Relaxed structures: P4/mmm MnPt(101) on Pnma LaGaO3(110)

2 cells of MnPt(101) on 1 of LaGaO3(110), with [010] along [001]; the film is strained by +3.1% and −2.5% in the plane and −0.3% along its normal. The learned potential PET-MAD placed the film on the substrate, for up to three pairs of terminations. DFT then relaxed up to 6 Å on each side of the interface, with the rest of the substrate held and the rest of the film rigid, and the same atoms of each slab alone.

The interface (18 Ga, 18 La, 24 Mn, 54 O and 24 Pt atoms), relaxed in r2SCAN+rVV10:
138
Lattice="5.5103 0 0 0 9.5152 0 0 0 48" pbc="T T F"
O 5.102 1.419 7.4
La 2.829 1.563 7.5
O 1.742 3.719 7.527
O 1.872 9.005 7.614
Ga 0.242 0.059 8.464
Ga 2.757 4.683 8.648
O 4.142 5.788 9.075
La 0.157 3.271 9.532
La 2.728 7.884 9.512
O 3.957 0.415 9.61
O 1.26 1.199 9.633
O 3.316 3.125 9.593
O 0.288 8.027 9.629
O 1.483 5.425 9.828
Ga 5.452 6.349 10.582
Ga 2.823 1.587 10.73
O 4.006 7.24 11.546
O 5.127 4.717 11.68
La 5.478 9.436 11.703
O 2.393 0.014 11.846
O 1.574 2.729 11.784
O 4.303 2.026 11.901
La 2.724 4.856 11.949
O 1.244 6.99 12.043
Ga 0 3.183 12.913
Ga 2.755 7.941 12.913
O 4.277 8.883 13.749
La 2.784 1.526 13.935
O 1.233 4.294 13.989
O 3.137 6.325 13.994
O 0.382 1.625 14.075
O 3.988 3.656 14.08
La 0.028 6.424 14.134
O 1.522 8.583 14.32
Ga 0 0.01 15.156
Ga 2.755 4.767 15.156
O 3.988 0.952 15.991
La 5.482 3.11 16.177
O 1.522 5.878 16.231
O 5.129 7.91 16.236
O 2.374 3.209 16.317
O 4.277 5.24 16.323
La 2.727 8.009 16.376
O 1.233 0.652 16.562
Ga 2.755 1.594 17.398
Ga 0 6.352 17.398
O 4.277 2.536 18.233
La 2.784 4.695 18.419
O 1.233 7.463 18.473
O 3.137 9.494 18.478
La 0.028 0.078 18.618
O 0.382 4.794 18.559
O 3.988 6.825 18.565
O 1.522 2.236 18.804
Ga 0 3.178 19.64
Ga 2.755 7.936 19.64
O 3.988 4.12 20.476
O 5.129 1.563 20.72
La 5.482 6.279 20.662
O 1.522 9.047 20.715
O 2.374 6.378 20.802
O 4.277 8.409 20.807
La 2.727 1.662 20.86
O 1.233 3.821 21.046
Ga 5.505 0 21.899
Ga 2.761 4.754 21.888
O 4.298 5.678 22.629
O 1.254 1.139 22.839
O 3.206 3.08 22.878
La 2.78 7.874 22.952
La 0.046 3.192 23.095
O 0.406 7.954 23.111
O 4.051 0.486 23.173
O 1.596 5.493 23.398
Ga 2.655 1.58 24.023
Ga 5.434 6.254 24.028
O 4.049 7.161 24.934
O 5.098 4.653 25.047
O 1.806 2.923 25.135
O 2.25 0.231 25.279
La 5.36 9.101 25.36
La 2.687 5.112 25.616
O 4.761 1.863 25.754
O 1.403 7.149 26.055
Ga 5.469 3.451 26.4
La 2.747 1.746 27.059
O 1.338 3.874 27.512
O 3.974 3.894 27.459
Ga 2.443 7.681 27.453
O 3.805 8.992 27.46
Mn 4.042 4.169 29.342
Mn 1.272 4.144 29.387
Mn 4.106 8.942 29.4
Pt 2.646 6.503 29.587
Pt 5.432 1.761 29.75
Pt 5.416 6.561 29.663
Mn 1.279 8.895 29.701
Pt 2.673 1.756 29.859
Pt 2.663 4.673 31.729
Pt 5.415 4.652 31.724
Mn 1.28 7.054 31.825
Mn 4.032 7.068 31.796
Mn 1.265 2.335 31.903
Mn 4.063 2.34 31.907
Pt 2.669 9.402 31.884
Pt 5.396 9.416 31.856
Mn 1.284 5.322 34.008
Mn 4.037 5.325 34.007
Mn 1.279 0.565 34.068
Mn 4.04 0.572 34.085
Pt 2.661 2.967 34.073
Pt 5.417 2.977 34.084
Pt 2.659 7.686 34.065
Pt 5.412 7.692 34.061
Pt 2.661 1.214 36.283
Pt 5.416 1.214 36.283
Mn 1.284 3.593 36.283
Mn 4.039 3.593 36.283
Pt 2.661 5.972 36.283
Pt 5.416 5.972 36.283
Mn 1.284 8.35 36.283
Mn 4.039 8.35 36.283
Mn 1.284 1.809 38.51
Mn 4.039 1.809 38.51
Pt 2.661 4.188 38.51
Pt 5.416 4.188 38.51
Mn 1.284 6.567 38.51
Mn 4.039 6.567 38.51
Pt 2.661 8.946 38.51
Pt 5.416 8.946 38.51
Mn 1.284 0.026 40.736
Mn 4.039 0.026 40.736
Pt 2.661 2.405 40.736
Pt 5.416 2.405 40.736
Mn 1.284 4.784 40.736
Mn 4.039 4.784 40.736
Pt 2.661 7.162 40.736
Pt 5.416 7.162 40.736

The slab of Pnma LaGaO3(110) alone (18 Ga, 18 La and 54 O atoms), relaxed in r2SCAN+rVV10:
90
Lattice="5.5103 0 0 0 9.5152 0 0 0 33.6" pbc="T T F"
O 5.102 1.419 6.803
La 2.829 1.563 6.903
O 1.742 3.719 6.931
O 1.872 9.005 7.017
Ga 0.242 0.059 7.867
Ga 2.757 4.683 8.051
O 4.142 5.788 8.479
La 0.157 3.271 8.935
La 2.728 7.884 8.915
O 3.957 0.415 9.014
O 1.26 1.199 9.037
O 3.316 3.125 8.996
O 0.288 8.027 9.033
O 1.483 5.425 9.231
Ga 5.452 6.349 9.985
Ga 2.823 1.587 10.133
O 4.006 7.24 10.949
O 5.127 4.717 11.083
La 5.478 9.436 11.106
O 2.393 0.014 11.25
O 1.574 2.729 11.187
O 4.303 2.026 11.305
La 2.724 4.856 11.352
O 1.244 6.99 11.447
Ga 0 3.183 12.317
Ga 2.755 7.941 12.317
O 4.277 8.883 13.152
La 2.784 1.526 13.338
O 1.233 4.294 13.392
O 3.137 6.325 13.397
O 0.382 1.625 13.478
O 3.988 3.656 13.484
La 0.028 6.424 13.537
O 1.522 8.583 13.723
Ga 0 0.01 14.559
Ga 2.755 4.767 14.559
O 3.988 0.952 15.395
La 5.482 3.11 15.58
O 1.522 5.878 15.634
O 5.129 7.91 15.639
O 2.374 3.209 15.72
O 4.277 5.24 15.726
La 2.727 8.009 15.779
O 1.233 0.652 15.965
Ga 2.755 1.594 16.801
Ga 0 6.352 16.801
O 4.277 2.536 17.637
La 2.784 4.695 17.823
O 1.233 7.463 17.876
O 3.137 9.494 17.881
La 0.028 0.078 18.021
O 0.382 4.794 17.963
O 3.988 6.825 17.968
O 1.522 2.236 18.207
Ga 0 3.178 19.043
Ga 2.755 7.936 19.043
O 3.988 4.12 19.879
O 5.129 1.563 20.124
La 5.482 6.279 20.065
O 1.522 9.047 20.118
O 2.374 6.378 20.205
O 4.277 8.409 20.21
La 2.727 1.662 20.264
O 1.233 3.821 20.45
Ga 5.496 0.014 21.317
Ga 2.757 4.772 21.283
O 4.265 5.717 22.158
O 1.201 1.17 22.317
La 2.774 7.858 22.257
O 3.931 0.459 22.425
O 3.116 3.179 22.356
La 0.024 3.276 22.488
O 0.384 7.99 22.531
O 1.508 5.468 22.664
Ga 2.685 1.613 23.477
Ga 0.051 6.355 23.616
O 4.029 7.284 24.383
O 2.198 0.061 24.602
O 4.245 1.991 24.562
O 1.547 2.788 24.608
O 5.213 4.679 24.569
La 2.775 4.833 24.705
La 5.36 9.447 24.682
O 1.368 6.919 25.126
Ga 2.75 8.023 25.555
Ga 5.281 3.123 25.726
O 3.666 3.679 26.596
La 2.684 1.625 26.73
O 3.741 8.997 26.683
O 0.403 1.73 26.772

The strained slab of P4/mmm MnPt(101) alone (24 Mn and 24 Pt atoms), relaxed in r2SCAN+rVV10:
48
Lattice="5.5103 0 0 0 9.5152 0 0 0 25.6" pbc="T T F"
Mn 1.001 4.004 7.178
Mn 3.756 4.004 7.178
Mn 1.001 8.762 7.178
Mn 3.756 8.762 7.178
Pt 2.378 1.654 7.288
Pt 5.133 1.654 7.288
Pt 2.378 6.412 7.288
Pt 5.133 6.412 7.288
Mn 1.001 2.184 9.443
Mn 3.756 2.184 9.443
Mn 1.001 6.941 9.443
Mn 3.756 6.941 9.443
Pt 2.378 4.542 9.468
Pt 5.133 4.542 9.468
Pt 2.378 9.299 9.468
Pt 5.133 9.299 9.468
Mn 1.001 0.439 11.684
Mn 3.756 0.439 11.684
Pt 2.378 2.813 11.695
Pt 5.133 2.813 11.695
Mn 1.001 5.196 11.684
Mn 3.756 5.196 11.684
Pt 2.378 7.571 11.695
Pt 5.133 7.571 11.695
Pt 2.378 1.064 13.913
Pt 5.133 1.064 13.913
Mn 1.001 3.443 13.913
Mn 3.756 3.443 13.913
Pt 2.378 5.822 13.913
Pt 5.133 5.822 13.913
Mn 1.001 8.201 13.913
Mn 3.756 8.201 13.913
Mn 1.001 1.66 16.14
Mn 3.756 1.66 16.14
Pt 2.378 4.038 16.14
Pt 5.133 4.038 16.14
Mn 1.001 6.417 16.14
Mn 3.756 6.417 16.14
Pt 2.378 8.796 16.14
Pt 5.133 8.796 16.14
Pt 2.378 2.255 18.367
Pt 5.133 2.255 18.367
Mn 1.001 4.634 18.367
Mn 3.756 4.634 18.367
Pt 2.378 7.013 18.367
Pt 5.133 7.013 18.367
Mn 1.001 9.391 18.367
Mn 3.756 9.391 18.367

The interface (18 Ga, 18 La, 24 Mn, 54 O and 24 Pt atoms), relaxed in r2SCAN+rVV10:
138
Lattice="5.5103 0 0 0 9.5152 0 0 0 48" pbc="T T F"
O 2.406 6.041 7.448
O 4.608 8.413 7.523
La 0.14 6.249 7.58
O 4.757 4.139 7.711
Ga 3.097 4.709 8.503
Ga 5.481 9.45 8.7
O 1.237 1.104 9.343
La 2.917 7.907 9.529
O 4.123 5.893 9.6
La 0.02 3.222 9.75
O 3.028 3.272 9.718
O 0.554 7.936 9.718
O 4.084 0.525 9.8
O 1.294 5.295 9.808
Ga 2.732 1.595 10.652
Ga 0.038 6.351 10.846
O 4.102 7.419 11.659
O 1.475 2.617 11.819
O 2.372 0.034 11.869
La 5.49 0.003 11.876
O 4.228 2.115 11.936
O 5.122 4.748 11.9
La 2.717 4.785 11.91
O 1.328 6.92 12.167
Ga 0 3.183 13.001
Ga 2.755 7.941 13.001
O 4.277 8.883 13.837
La 2.784 1.526 14.023
O 1.233 4.294 14.076
O 3.137 6.325 14.082
O 0.382 1.625 14.163
O 3.988 3.656 14.168
La 0.028 6.424 14.222
O 1.522 8.583 14.408
Ga 0 0.01 15.243
Ga 2.755 4.767 15.243
O 3.988 0.952 16.079
La 5.482 3.11 16.265
O 1.522 5.878 16.319
O 5.129 7.91 16.324
O 2.374 3.209 16.405
O 4.277 5.24 16.41
La 2.727 8.009 16.464
O 1.233 0.652 16.65
Ga 2.755 1.594 17.486
Ga 0 6.352 17.486
O 4.277 2.536 18.321
La 2.784 4.695 18.507
O 0.382 4.794 18.647
O 1.233 7.463 18.561
O 3.137 9.494 18.566
La 0.028 0.078 18.706
O 3.988 6.825 18.653
O 1.522 2.236 18.892
Ga 0 3.178 19.728
Ga 2.755 7.936 19.728
O 3.988 4.12 20.563
La 5.482 6.279 20.749
O 5.129 1.563 20.808
O 1.522 9.047 20.803
La 2.727 1.662 20.948
O 2.374 6.378 20.89
O 4.277 8.409 20.895
O 1.233 3.821 21.134
Ga 2.725 4.771 21.944
Ga 0.034 0.013 21.972
O 4.191 5.753 22.811
O 1.3 1.149 22.983
La 2.827 7.904 23.022
O 0.445 7.937 23.083
O 4.1 0.572 23.158
La 0.005 3.187 23.231
O 3.089 3.192 23.159
O 1.438 5.307 23.329
Ga 0.008 6.329 24.074
Ga 2.78 1.573 24.289
O 2.386 9.403 25.02
O 4.346 7.455 25.134
La 5.5 0.118 25.307
O 1.367 2.495 25.344
La 2.716 4.545 25.332
O 5.092 4.849 25.309
O 4.266 2.204 25.46
O 1.755 6.761 25.528
Ga 2.736 8.169 26.328
Ga 0.198 2.882 26.85
La 0.018 6.522 27.095
O 1.305 4.416 27.37
O 1.248 8.629 27.38
O 4.141 8.649 27.388
Pt 5.498 1.893 29.221
Mn 1.371 9.013 29.229
Mn 4.101 9.016 29.243
Mn 1.45 4.253 29.286
Pt 2.754 1.871 29.455
Mn 4.143 4.185 29.495
Pt 2.772 6.593 29.613
Pt 0.004 6.606 29.78
Pt 5.499 0.036 31.524
Pt 2.742 0.006 31.569
Mn 1.346 2.399 31.577
Mn 4.133 2.38 31.618
Pt 0.003 4.716 31.724
Pt 2.741 4.742 31.69
Mn 1.412 7.206 31.778
Mn 4.087 7.206 31.777
Mn 1.363 0.669 33.842
Mn 4.127 0.665 33.846
Pt 2.743 3.023 33.882
Pt 5.501 3.015 33.895
Mn 1.372 5.417 33.919
Mn 4.123 5.414 33.908
Pt 2.746 7.84 33.937
Pt 5.502 7.832 33.915
Pt 2.746 1.309 36.121
Pt 5.501 1.309 36.121
Mn 1.368 3.688 36.121
Mn 4.123 3.688 36.121
Pt 2.746 6.067 36.121
Pt 5.501 6.067 36.121
Mn 1.368 8.446 36.121
Mn 4.123 8.446 36.121
Mn 1.368 1.905 38.348
Mn 4.123 1.905 38.348
Pt 2.746 4.283 38.348
Pt 5.501 4.283 38.348
Mn 1.368 6.662 38.348
Mn 4.123 6.662 38.348
Pt 2.746 9.041 38.348
Pt 5.501 9.041 38.348
Mn 1.368 0.121 40.574
Mn 4.123 0.121 40.574
Pt 2.746 2.5 40.574
Pt 5.501 2.5 40.574
Mn 1.368 4.879 40.574
Mn 4.123 4.879 40.574
Pt 2.746 7.258 40.574
Pt 5.501 7.258 40.574

The slab of Pnma LaGaO3(110) alone (18 Ga, 18 La and 54 O atoms), relaxed in r2SCAN+rVV10:
90
Lattice="5.5103 0 0 0 9.5152 0 0 0 33.6" pbc="T T F"
O 2.406 6.041 6.76
O 4.608 8.413 6.835
La 0.14 6.249 6.892
O 4.757 4.139 7.023
Ga 3.097 4.709 7.816
Ga 5.481 9.45 8.013
O 1.237 1.104 8.655
La 2.917 7.907 8.841
O 4.123 5.893 8.913
O 3.028 3.272 9.03
O 0.554 7.936 9.03
O 4.084 0.525 9.113
La 0.02 3.222 9.062
O 1.294 5.295 9.12
Ga 2.732 1.595 9.965
Ga 0.038 6.351 10.158
O 4.102 7.419 10.972
O 1.475 2.617 11.132
O 2.372 0.034 11.182
La 5.49 0.003 11.188
O 4.228 2.115 11.249
O 5.122 4.748 11.213
La 2.717 4.785 11.222
O 1.328 6.92 11.479
Ga 0 3.183 12.314
Ga 2.755 7.941 12.314
O 4.277 8.883 13.149
La 2.784 1.526 13.335
O 1.233 4.294 13.389
O 3.137 6.325 13.394
O 0.382 1.625 13.475
O 3.988 3.656 13.481
La 0.028 6.424 13.534
O 1.522 8.583 13.72
Ga 0 0.01 14.556
Ga 2.755 4.767 14.556
O 3.988 0.952 15.392
La 5.482 3.11 15.578
O 1.522 5.878 15.631
O 5.129 7.91 15.636
O 2.374 3.209 15.717
O 4.277 5.24 15.723
La 2.727 8.009 15.776
O 1.233 0.652 15.962
Ga 2.755 1.594 16.798
Ga 0 6.352 16.798
O 4.277 2.536 17.634
La 2.784 4.695 17.82
O 1.233 7.463 17.873
O 3.137 9.494 17.878
La 0.028 0.078 18.019
O 0.382 4.794 17.96
O 3.988 6.825 17.965
O 1.522 2.236 18.204
Ga 0 3.178 19.04
Ga 2.755 7.936 19.04
O 3.988 4.12 19.876
O 5.129 1.563 20.121
La 5.482 6.279 20.062
O 1.522 9.047 20.115
O 2.374 6.378 20.202
O 4.277 8.409 20.207
La 2.727 1.662 20.261
O 1.233 3.821 20.447
Ga 2.726 4.779 21.293
Ga 0.017 9.511 21.278
O 4.16 5.795 22.135
O 1.292 1.072 22.342
La 0.001 3.183 22.404
O 3.129 3.162 22.427
La 2.796 7.931 22.364
O 0.392 7.954 22.389
O 4.05 0.581 22.469
O 1.383 5.279 22.622
Ga 5.467 6.359 23.446
Ga 2.772 1.589 23.627
O 1.409 2.651 24.49
O 4.21 7.435 24.49
O 4.949 4.766 24.558
O 2.47 9.425 24.551
La 5.5 9.502 24.553
La 2.597 4.784 24.738
O 1.387 6.79 24.678
O 4.257 2.093 24.944
Ga 0.016 3.255 25.585
Ga 2.446 7.963 25.749
O 0.798 8.538 26.568
La 5.39 6.45 26.739
O 0.872 4.291 26.766
O 3.113 6.614 26.81

The interface (18 Ga, 18 La, 24 Mn, 54 O and 24 Pt atoms), relaxed in r2SCAN+rVV10:
138
Lattice="5.5103 0 0 0 9.5152 0 0 0 48" pbc="T T F"
O 5.397 8.693 7.213
La 0.134 6.468 7.579
O 2.514 6.509 7.787
O 0.97 4.206 7.918
Ga 2.568 4.84 8.743
Ga 0.012 0.022 8.753
O 4.361 5.676 9.456
O 1.175 1.106 9.674
O 3.152 3.285 9.729
O 4.014 0.464 9.771
La 0.051 3.336 9.834
La 2.814 7.848 9.751
O 0.387 7.913 9.78
O 1.58 5.501 10.236
Ga 2.762 1.634 10.716
Ga 0.005 6.353 10.95
O 3.995 7.277 11.737
La 5.508 0.012 11.944
O 1.499 2.657 11.93
O 2.408 0.038 11.985
O 4.237 2.099 12.038
O 5.149 4.754 12.012
La 2.75 4.775 12.148
O 1.208 7.063 12.325
Ga 0 3.183 13.118
Ga 2.755 7.941 13.118
O 4.277 8.883 13.954
La 2.784 1.526 14.14
O 1.233 4.294 14.194
O 3.137 6.325 14.199
O 0.382 1.625 14.28
O 3.988 3.656 14.286
La 0.028 6.424 14.339
O 1.522 8.583 14.525
Ga 0 0.01 15.361
Ga 2.755 4.767 15.361
O 3.988 0.952 16.196
La 5.482 3.11 16.382
O 1.522 5.878 16.436
O 5.129 7.91 16.441
O 2.374 3.209 16.522
O 4.277 5.24 16.528
La 2.727 8.009 16.581
O 1.233 0.652 16.767
Ga 2.755 1.594 17.603
Ga 0 6.352 17.603
O 4.277 2.536 18.439
La 2.784 4.695 18.625
O 1.233 7.463 18.678
O 3.137 9.494 18.683
La 0.028 0.078 18.823
O 0.382 4.794 18.765
O 3.988 6.825 18.77
O 1.522 2.236 19.009
Ga 0 3.178 19.845
Ga 2.755 7.936 19.845
O 3.988 4.12 20.681
O 5.129 1.563 20.926
La 5.482 6.279 20.867
O 1.522 9.047 20.92
O 2.374 6.378 21.007
O 4.277 8.409 21.012
La 2.727 1.662 21.066
O 1.233 3.821 21.252
Ga 0.001 0.004 22.075
Ga 2.74 4.758 22.058
O 4.189 5.669 22.966
O 0.37 7.941 23.127
O 1.261 1.085 23.215
O 3.13 3.127 23.212
La 2.773 7.942 23.209
O 4.031 0.515 23.285
La 0.021 3.17 23.263
O 1.424 5.337 23.394
Ga 0.008 6.365 24.185
Ga 2.784 1.585 24.499
O 4.132 7.243 25.155
La 5.484 9.355 25.328
La 2.745 4.999 25.372
O 2.432 9.444 25.432
O 4.446 2.013 25.529
O 1.625 2.802 25.475
O 5.159 4.702 25.457
O 1.303 7.011 25.485
Ga 0.075 3.11 26.425
Ga 2.667 8.277 27.038
La 5.412 6.396 27.299
O 2.985 6.196 27.467
O 4.525 8.655 27.492
O 0.258 3.919 28.047
Mn 1.74 8.7 29.54
Mn 4.462 8.78 29.45
Mn 1.671 3.878 29.551
Mn 4.47 3.857 29.619
Pt 3.072 6.191 29.716
Pt 0.347 1.473 29.789
Pt 3.081 1.58 29.751
Pt 0.354 6.413 29.998
Mn 1.719 2.104 31.913
Mn 4.466 2.101 31.91
Pt 0.338 4.432 31.919
Pt 3.089 4.468 31.873
Pt 0.336 9.171 31.863
Pt 3.098 9.205 31.862
Mn 1.793 6.878 31.989
Mn 4.397 6.874 31.971
Mn 1.715 0.363 34.107
Mn 4.474 0.366 34.115
Pt 3.092 2.749 34.138
Mn 1.72 5.114 34.137
Mn 4.465 5.116 34.131
Pt 0.338 7.502 34.144
Pt 0.337 2.737 34.152
Pt 3.095 7.524 34.184
Pt 0.339 1.011 36.366
Pt 3.094 1.011 36.366
Mn 1.717 3.389 36.366
Mn 4.472 3.389 36.366
Pt 0.339 5.768 36.366
Pt 3.094 5.768 36.366
Mn 1.717 8.147 36.366
Mn 4.472 8.147 36.366
Mn 1.717 1.606 38.592
Mn 4.472 1.606 38.592
Pt 0.339 3.985 38.592
Pt 3.094 3.985 38.592
Mn 1.717 6.364 38.592
Mn 4.472 6.364 38.592
Pt 0.339 8.742 38.592
Pt 3.094 8.742 38.592
Pt 0.339 2.201 40.819
Pt 3.094 2.201 40.819
Mn 1.717 4.58 40.819
Mn 4.472 4.58 40.819
Pt 0.339 6.959 40.819
Pt 3.094 6.959 40.819
Mn 1.717 9.338 40.819
Mn 4.472 9.338 40.819

The slab of Pnma LaGaO3(110) alone (18 Ga, 18 La and 54 O atoms), relaxed in r2SCAN+rVV10:
90
Lattice="5.5103 0 0 0 9.5152 0 0 0 34.56" pbc="T T F"
O 5.397 8.693 6.891
La 0.134 6.468 7.257
O 2.514 6.509 7.465
O 0.97 4.206 7.596
Ga 0.012 0.022 8.431
Ga 2.568 4.84 8.421
O 4.361 5.676 9.133
O 4.014 0.464 9.449
O 1.175 1.106 9.352
O 3.152 3.285 9.407
La 2.814 7.848 9.429
La 0.051 3.336 9.512
O 0.387 7.913 9.458
O 1.58 5.501 9.914
Ga 2.762 1.634 10.394
Ga 0.005 6.353 10.628
O 3.995 7.277 11.415
La 5.508 0.012 11.622
O 1.499 2.657 11.608
O 2.408 0.038 11.663
O 4.237 2.099 11.716
O 5.149 4.754 11.69
La 2.75 4.775 11.826
O 1.208 7.063 12.003
Ga 0 3.183 12.796
Ga 2.755 7.941 12.796
O 4.277 8.883 13.632
La 2.784 1.526 13.818
O 1.233 4.294 13.872
O 3.137 6.325 13.877
O 0.382 1.625 13.958
O 3.988 3.656 13.963
La 0.028 6.424 14.017
O 1.522 8.583 14.203
Ga 0 0.01 15.039
Ga 2.755 4.767 15.039
O 3.988 0.952 15.874
La 5.482 3.11 16.06
O 1.522 5.878 16.114
O 5.129 7.91 16.119
O 2.374 3.209 16.2
O 4.277 5.24 16.206
La 2.727 8.009 16.259
O 1.233 0.652 16.445
Ga 2.755 1.594 17.281
Ga 0 6.352 17.281
O 4.277 2.536 18.116
La 2.784 4.695 18.302
O 0.382 4.794 18.442
O 3.988 6.825 18.448
O 1.233 7.463 18.356
O 3.137 9.494 18.361
La 0.028 0.078 18.501
O 1.522 2.236 18.687
Ga 0 3.178 19.523
Ga 2.755 7.936 19.523
O 3.988 4.12 20.359
La 5.482 6.279 20.545
O 5.129 1.563 20.604
O 1.522 9.047 20.598
La 2.727 1.662 20.743
O 2.374 6.378 20.685
O 4.277 8.409 20.69
O 1.233 3.821 20.929
Ga 0.002 0.011 21.782
Ga 2.761 4.755 21.765
O 4.315 5.635 22.551
La 2.759 7.919 22.733
O 1.282 1.09 22.846
O 3.107 3.146 22.902
La 0.001 3.185 22.944
O 0.366 7.949 22.887
O 4.022 0.528 22.971
O 1.534 5.435 23.167
Ga 5.506 6.345 23.942
Ga 2.747 1.546 24.162
O 3.923 7.188 24.647
O 1.488 2.708 25.109
La 2.706 4.831 25.147
O 5.119 4.766 25.069
O 2.358 9.406 25.143
La 5.462 9.368 25.061
O 4.321 2.084 25.227
O 1.139 7.03 25.465
Ga 5.497 3.174 26.12
Ga 2.928 7.843 26.133
O 4.51 8.486 26.964
O 3.012 6.176 27.1
La 5.394 6.264 27.373
O 0.156 4.043 27.644
